Relaxed structures from a DFT study of the reaction C6H9* + H* → BuCCH at a full inhibitor layer of 1-hexyne (bound by BuCCH + OH* → C6H9* + H2O; 5.0 per nm²) on amorphous HfO2 with 6.7 OH per nm²

They can include metastable forms and reference structures, such as a clean host or a free molecule. Learned potentials proposed many of the starting structures, and made any amorphous part.

A slab (C36H62Hf28O57), relaxed in r2SCAN+rVV10 with the first 49 atoms held:
183
Lattice="11.0452 0 0 -0.3012 10.8186 0 0 0 35" pbc="T T F"
H 3.936 6.808 6
O 4.147 7.473 6.655
H 0.503 1.544 7.021
H 2.618 3.776 7.005
O 1.034 0.885 7.479
O 1.971 3.436 7.627
H 6.892 8.544 7.691
O 1.544 9.102 7.869
O 9.528 8.735 8.066
Hf 3.057 7.979 8.209
H 4.377 10.627 8.22
O 2.018 6.307 8.3
O 4.565 9.685 8.311
O 6.901 8.257 8.61
Hf -0.088 9.996 8.559
O 10.165 4.413 8.75
Hf 2.333 1.742 8.914
O 4.261 1.958 8.916
Hf 1.026 4.792 8.981
H 6.879 6.044 8.958
O 9.872 0.572 9.287
O 6.962 5.309 9.578
O 7.571 2.533 9.751
Hf 8.725 8.243 9.782
O 1.72 0.124 9.932
Hf 5.617 9.168 10.042
O 1.548 3.061 10.13
Hf 8.717 4.309 10.109
O 3.958 7.954 10.117
Hf 5.618 2.347 10.356
O 9.403 6.454 10.389
O 10.53 9.066 10.431
O 5.564 0.263 10.567
Hf 8.797 1.012 10.78
O 7.66 9.826 10.836
O 0.983 5.385 10.872
O 5.046 4.194 10.951
O 6.887 7.56 10.973
O 9.74 2.813 11.216
Hf 6.206 5.764 11.69
O 1.466 8.172 11.661
Hf 0.733 10.249 11.7
Hf -0.152 6.857 11.828
Hf 0.517 3.438 11.92
O 7.726 4.499 11.956
O 4.279 2.079 12.061
O 6.846 1.814 12.203
Hf 3.387 7.977 12.179
O 5.192 9.052 12.168
O 9.971 0.184 12.255
O 1.006 1.499 12.343
O 4.181 6.125 12.359
O 2.799 10.179 12.546
Hf 5.148 0.294 12.64
O 10.284 5.036 12.595
Hf 7.376 8.704 12.743
Hf 4.051 3.943 12.814
O 9.398 8.101 12.778
O 2.085 4.046 13.178
O 6.75 6.898 13.47
O 6.686 10.47 13.489
Hf 7.476 3.168 13.581
O 5.799 4.338 13.626
O 0.429 9.923 13.711
O 0.387 6.862 13.918
Hf 10.793 1.078 13.982
O 8.862 1.764 14.248
O -0.032 3.159 14.211
O 2.972 8.092 14.256
O 4.438 0.105 14.559
Hf 10.241 5.15 14.582
Hf 10.133 8.623 14.733
Hf 2.229 10.075 14.749
O 3.883 2.819 14.832
O 8.281 4.728 14.819
O 7.926 8.773 14.841
O 6.534 1.92 15.014
Hf 7.907 0.173 15.134
O 1.584 1.228 15.059
Hf 1.898 3.357 15.132
H 5.713 4.975 15.055
O 3.193 5.249 15.336
Hf 7.468 6.686 15.358
Hf 1.867 6.83 15.417
O 9.617 10.551 15.39
O 9.485 6.846 15.602
O 0.748 5.03 15.83
O 0.893 8.652 15.815
O 5.84 5.461 15.939
Hf 4.882 1.496 15.952
H 9.807 2.468 16.648
O 6.561 0.052 16.692
C 3.044 10.498 16.901
Hf 4.202 4.975 17.097
H 6.119 9.991 17.081
H 8.565 3.56 17.236
H 0.383 0.996 17.332
C 6.97 7.638 17.325
C 2.617 3.324 17.432
C 9.229 2.746 17.534
C 2.896 6.786 17.551
C 5.435 2.99 17.651
H 8.592 1.893 17.799
C 1.842 2.423 17.751
C 1.943 7.413 18.013
C 3.597 10.656 17.987
C 0.904 1.412 18.201
H 0.821 9.131 18.299
H 10.81 3.942 18.38
C 6.935 8.038 18.483
H 1.471 0.578 18.619
H -0.041 7.64 18.632
C 10.138 3.134 18.693
C 5.971 3.224 18.733
C 0.93 8.139 18.75
H 5.513 0.315 19.218
C 10.958 1.97 19.227
C 4.292 5.44 19.297
C 4.192 10.743 19.31
H 8.048 4.885 19.417
H 10.288 1.154 19.523
H 9.539 3.531 19.512
H 4.288 9.719 19.695
H 7.204 10.564 19.704
H 8.698 9.661 19.823
H 3.649 1.81 19.933
C 6.933 8.421 19.881
C 6.631 3.358 20.015
H 0.464 2.28 20.121
H 7.329 2.511 20.084
C 1.314 8.237 20.231
H 5.901 8.481 20.245
C 7.678 9.719 20.216
C 3.718 0.784 20.312
C 7.404 4.659 20.272
H 6.685 5.475 20.337
H 2.29 8.729 20.305
H 2.692 0.409 20.403
C 4.146 5.577 20.507
H 7.392 7.606 20.452
H 1.452 7.229 20.637
H 0.148 9.999 20.622
H 5.889 3.225 20.812
H 9.739 5.98 20.96
H 10.364 8.497 20.985
C 0.29 9 21.055
H 8.866 3.657 21.498
H 5.417 1.097 21.592
C 8.226 4.546 21.552
C 4.375 0.768 21.684
H 8.151 1.298 21.7
C 7.701 9.955 21.721
H 9.709 0.478 21.772
C 9.095 5.767 21.819
C 3.995 5.727 21.945
H 3.786 7.873 21.949
H 8.486 6.654 22.005
H 4.12 10.553 22.049
C 8.676 0.439 22.125
H 6.672 9.94 22.099
H 2.953 5.514 22.224
H 5.423 7.314 22.248
H 8.211 9.113 22.205
H 3.599 2.679 22.334
H 7.551 4.375 22.4
H 4.6 4.976 22.473
C 4.371 7.115 22.48
C 0.705 9.122 22.515
H 1.663 9.641 22.604
C 3.64 1.645 22.686
H 9.736 5.619 22.69
H 2.61 1.305 22.82
H 0.823 8.134 22.968
H -0.031 9.675 23.102
H 8.688 0.566 23.21
H 4.124 1.638 23.665
C 4.144 7.239 23.98
H 3.866 9.387 24.066
H 3.096 7.013 24.206
H 5.537 8.872 24.292
H 4.738 6.476 24.498
C 4.498 8.619 24.517
H 4.367 8.676 25.599

A slab (C36H62Hf28O57), relaxed in r2SCAN+rVV10 with the first 49 atoms held:
183
Lattice="11.0452 0 0 -0.3012 10.8186 0 0 0 35" pbc="T T F"
H 3.936 6.808 6
O 4.147 7.473 6.655
H 0.503 1.544 7.021
H 2.618 3.776 7.005
O 1.034 0.885 7.479
O 1.971 3.436 7.627
H 6.892 8.544 7.691
O 1.544 9.102 7.869
O 9.528 8.735 8.066
Hf 3.057 7.979 8.209
H 4.377 10.627 8.22
O 2.018 6.307 8.3
O 4.565 9.685 8.311
O 6.901 8.257 8.61
Hf -0.088 9.996 8.559
O 10.165 4.413 8.75
Hf 2.333 1.742 8.914
O 4.261 1.958 8.916
Hf 1.026 4.792 8.981
H 6.879 6.044 8.958
O 9.872 0.572 9.287
O 6.962 5.309 9.578
O 7.571 2.533 9.751
Hf 8.725 8.243 9.782
O 1.72 0.124 9.932
Hf 5.617 9.168 10.042
O 1.548 3.061 10.13
Hf 8.717 4.309 10.109
O 3.958 7.954 10.117
Hf 5.618 2.347 10.356
O 9.403 6.454 10.389
O 10.53 9.066 10.431
O 5.564 0.263 10.567
Hf 8.797 1.012 10.78
O 7.66 9.826 10.836
O 0.983 5.385 10.872
O 5.046 4.194 10.951
O 6.887 7.56 10.973
O 9.74 2.813 11.216
Hf 6.206 5.764 11.69
O 1.466 8.172 11.661
Hf 0.733 10.249 11.7
Hf -0.152 6.857 11.828
Hf 0.517 3.438 11.92
O 7.726 4.499 11.956
O 4.279 2.079 12.061
O 6.846 1.814 12.203
Hf 3.387 7.977 12.179
O 5.192 9.052 12.168
O 9.972 0.183 12.254
O 1.007 1.499 12.342
O 4.182 6.125 12.358
O 2.8 10.177 12.545
Hf 5.148 0.294 12.639
O 10.283 5.036 12.595
Hf 7.376 8.706 12.742
Hf 4.052 3.944 12.815
O 9.398 8.101 12.774
O 2.085 4.045 13.177
O 6.752 6.898 13.47
O 6.685 10.471 13.49
Hf 7.476 3.168 13.581
O 5.8 4.34 13.626
O 0.431 9.923 13.71
O 0.383 6.863 13.919
Hf 10.796 1.078 13.981
O 8.865 1.763 14.243
O -0.032 3.158 14.21
O 2.969 8.091 14.258
O 4.436 0.105 14.556
Hf 10.237 5.149 14.582
Hf 10.133 8.623 14.73
Hf 2.232 10.069 14.749
O 3.881 2.822 14.837
O 8.279 4.723 14.83
O 7.929 8.775 14.837
O 6.538 1.925 15.014
Hf 7.912 0.174 15.133
O 1.588 1.228 15.06
Hf 1.896 3.357 15.131
H 5.707 4.98 15.062
O 3.193 5.257 15.331
Hf 7.464 6.687 15.358
Hf 1.86 6.828 15.423
O 9.62 10.55 15.387
O 9.48 6.846 15.601
O 0.744 5.029 15.827
O 0.892 8.656 15.816
Hf 4.887 1.494 15.947
O 5.832 5.468 15.944
O 6.561 0.054 16.684
H 9.834 2.317 16.683
C 3.068 10.485 16.905
Hf 4.188 4.984 17.101
H 6.117 9.992 17.072
H 0.439 0.938 17.288
H 8.531 3.333 17.266
C 6.948 7.674 17.305
C 2.588 3.342 17.443
C 9.221 2.54 17.56
C 2.841 6.758 17.565
C 1.832 2.418 17.744
C 5.409 2.981 17.651
H 8.617 1.652 17.786
C 1.914 7.42 18.029
C 3.616 10.701 17.985
C 0.948 1.348 18.166
H 0.865 9.184 18.287
C 6.87 8.114 18.445
H 1.565 0.53 18.541
H 10.701 3.795 18.493
C 5.993 3.31 18.682
H -0.035 7.742 18.724
C 10.087 2.925 18.752
C 0.957 8.209 18.776
H 8.3 4.782 18.922
H 5.527 0.416 19.205
C 10.985 1.795 19.224
C 4.497 0.054 19.309
C 4.371 5.552 19.274
H 10.37 0.927 19.485
H 6.952 5.731 19.489
H 9.459 3.224 19.591
H 7.352 10.621 19.585
H 3.629 1.975 19.772
C 7.6 4.897 19.751
C 6.82 8.54 19.829
H 8.721 9.561 19.845
H 4.261 9.88 19.769
C 6.737 3.637 19.878
H 0.476 2.098 20.13
H 7.373 2.772 20.109
H 5.783 8.737 20.117
C 3.726 0.992 20.242
H 10.272 5.713 20.179
C 1.419 8.355 20.231
H 2.435 8.762 20.229
C 7.691 9.755 20.166
H 9.171 7.074 20.348
H 2.713 0.605 20.394
C 4.248 5.746 20.479
H 7.126 7.698 20.462
H 0.422 10.227 20.574
H 6.037 3.759 20.713
H 1.493 7.363 20.689
C 9.514 6.156 20.83
C 8.359 5.185 21.043
H 10.55 8.828 21.092
C 0.514 9.25 21.063
H 5.431 1.508 21.444
H 8.391 1.367 21.513
H 8.75 4.25 21.464
C 4.413 1.129 21.592
C 7.648 10.066 21.656
H 9.809 0.359 21.786
H 7.66 5.58 21.791
H 9.997 6.427 21.773
C 4.086 5.94 21.911
H 3.96 8.095 21.883
H 4.524 0.138 22.05
C 8.754 0.48 22.041
H 6.604 10.195 21.962
H 3.523 3.04 22.069
H 3.033 5.773 22.179
H 5.568 7.478 22.216
H 8.02 9.194 22.21
C 4.507 7.32 22.432
C 3.643 2.054 22.525
H 4.652 5.176 22.464
C 1.039 9.431 22.48
H 2.032 9.887 22.471
H 2.643 1.659 22.723
H 1.126 8.467 22.989
H 8.688 0.684 23.112
H 0.384 10.067 23.079
H 4.149 2.18 23.484
C 4.261 7.471 23.926
H 4.082 9.632 23.981
H 3.201 7.294 24.138
H 5.722 9.041 24.245
H 4.813 6.689 24.462
C 4.669 8.84 24.454
H 4.52 8.918 25.532

A slab (C30H52Hf28O57), relaxed in r2SCAN+rVV10 with the first 49 atoms held:
167
Lattice="11.0452 0 0 -0.3012 10.8186 0 0 0 35" pbc="T T F"
H 3.936 6.808 6
O 4.147 7.473 6.655
H 0.503 1.544 7.021
H 2.618 3.776 7.005
O 1.034 0.885 7.479
O 1.971 3.436 7.627
H 6.892 8.544 7.691
O 1.544 9.102 7.869
O 9.528 8.735 8.066
Hf 3.057 7.979 8.209
H 4.377 10.627 8.22
O 2.018 6.307 8.3
O 4.565 9.685 8.311
O 6.901 8.257 8.61
Hf -0.088 9.996 8.559
O 10.165 4.413 8.75
Hf 2.333 1.742 8.914
O 4.261 1.958 8.916
Hf 1.026 4.792 8.981
H 6.879 6.044 8.958
O 9.872 0.572 9.287
O 6.962 5.309 9.578
O 7.571 2.533 9.751
Hf 8.725 8.243 9.782
O 1.72 0.124 9.932
Hf 5.617 9.168 10.042
O 1.548 3.061 10.13
Hf 8.717 4.309 10.109
O 3.958 7.954 10.117
Hf 5.618 2.347 10.356
O 9.403 6.454 10.389
O 10.53 9.066 10.431
O 5.564 0.263 10.567
Hf 8.797 1.012 10.78
O 7.66 9.826 10.836
O 0.983 5.385 10.872
O 5.046 4.194 10.951
O 6.887 7.56 10.973
O 9.74 2.813 11.216
Hf 6.206 5.764 11.69
O 1.466 8.172 11.661
Hf 0.733 10.249 11.7
Hf -0.152 6.857 11.828
Hf 0.517 3.438 11.92
O 7.726 4.499 11.956
O 4.279 2.079 12.061
O 6.846 1.814 12.203
Hf 3.387 7.977 12.179
O 5.192 9.052 12.168
O 9.964 0.191 12.261
O 4.176 6.135 12.35
O 0.998 1.501 12.358
Hf 5.137 0.307 12.648
O 10.293 5.042 12.614
O 2.791 10.191 12.55
Hf 7.372 8.7 12.74
Hf 4.067 3.964 12.835
O 9.383 8.095 12.814
O 2.081 4.066 13.182
O 6.739 6.875 13.413
O 6.702 10.46 13.476
Hf 7.437 3.17 13.575
O 5.818 4.371 13.625
O 0.418 9.919 13.719
O 0.386 6.861 13.938
Hf 10.78 1.074 13.994
O -0.021 3.159 14.233
O 8.856 1.775 14.289
O 2.981 8.117 14.253
O 4.432 0.109 14.571
Hf 10.287 5.147 14.603
O 3.873 2.804 14.727
O 8.3 4.716 14.799
Hf 10.126 8.593 14.766
Hf 2.225 10.08 14.756
O 7.841 8.689 14.92
O 6.49 1.882 14.951
Hf 7.872 0.184 15.126
O 1.575 1.225 15.085
Hf 1.93 3.347 15.125
Hf 7.445 6.557 15.232
O 3.318 5.318 15.284
Hf 1.92 6.831 15.42
O 9.573 10.514 15.371
O 9.466 6.818 15.653
O 0.826 5.032 15.829
O 0.894 8.646 15.818
Hf 4.834 1.558 15.945
O 6.042 6.162 16.516
O 6.533 0.081 16.693
H 10.138 2.492 16.717
C 3.092 10.499 16.926
Hf 4.401 5.153 17.007
H 5.909 10.048 17.009
H 8.901 3.65 17.183
C 2.85 3.305 17.342
C 5.677 3.133 17.425
H 0.597 1.002 17.524
C 2.942 6.843 17.525
C 9.541 2.85 17.561
C 2.078 2.443 17.765
H 8.879 2.029 17.862
C 2.036 7.52 18.008
C 3.706 10.648 17.983
C 1.14 1.497 18.337
H 1.052 9.317 18.281
H 0.065 4.086 18.367
C 6.245 3.449 18.468
H 0.075 7.903 18.627
C 10.425 3.304 18.715
C 1.081 8.324 18.741
H 1.709 0.705 18.827
H 8.358 5.19 18.851
H 5.751 0.25 19.047
C 4.263 5.393 19.239
C 4.424 10.74 19.249
C 0.181 2.165 19.33
H 6.857 5.931 19.388
H 9.813 3.754 19.5
C 7.606 5.18 19.646
H 10.545 1.394 19.709
C 6.925 3.806 19.692
H 4.504 9.725 19.663
H 4.049 1.874 19.876
H 7.674 3.033 19.908
H 0.756 2.536 20.182
H 9.992 6.531 20.219
C 1.462 8.417 20.225
C 4.113 0.862 20.293
H 2.512 8.719 20.303
C 3.958 5.468 20.423
H 3.09 0.546 20.527
H 6.195 3.802 20.511
H 8.626 7.597 20.55
H 0.659 10.387 20.535
H 1.399 7.422 20.677
C 9.166 6.719 20.911
H 10.582 9.097 20.905
C 8.248 5.509 20.986
C 0.586 9.395 20.994
H 1.383 5.107 21.199
H 5.976 1.13 21.326
H 8.818 4.642 21.341
H 2.339 3.673 21.496
C 4.94 0.87 21.572
H 7.459 5.676 21.727
C 3.424 5.506 21.773
C 2.134 4.68 21.875
H 9.596 6.965 21.884
H 4.671 10.675 21.988
H 3.217 6.542 22.076
H 4.428 2.865 22.224
H 4.152 5.124 22.501
C 0.98 9.483 22.462
C 4.403 1.843 22.61
H 2.023 9.798 22.566
H 10.581 4.158 22.726
H 3.364 1.614 22.863
H 0.523 2.725 23.009
H 0.882 8.51 22.951
H 0.359 10.196 23.007
C 1.582 4.594 23.289
C 0.323 3.741 23.36
H 4.986 1.814 23.531
H 1.372 5.603 23.664
H 2.35 4.176 23.95
H -0.068 3.673 24.377
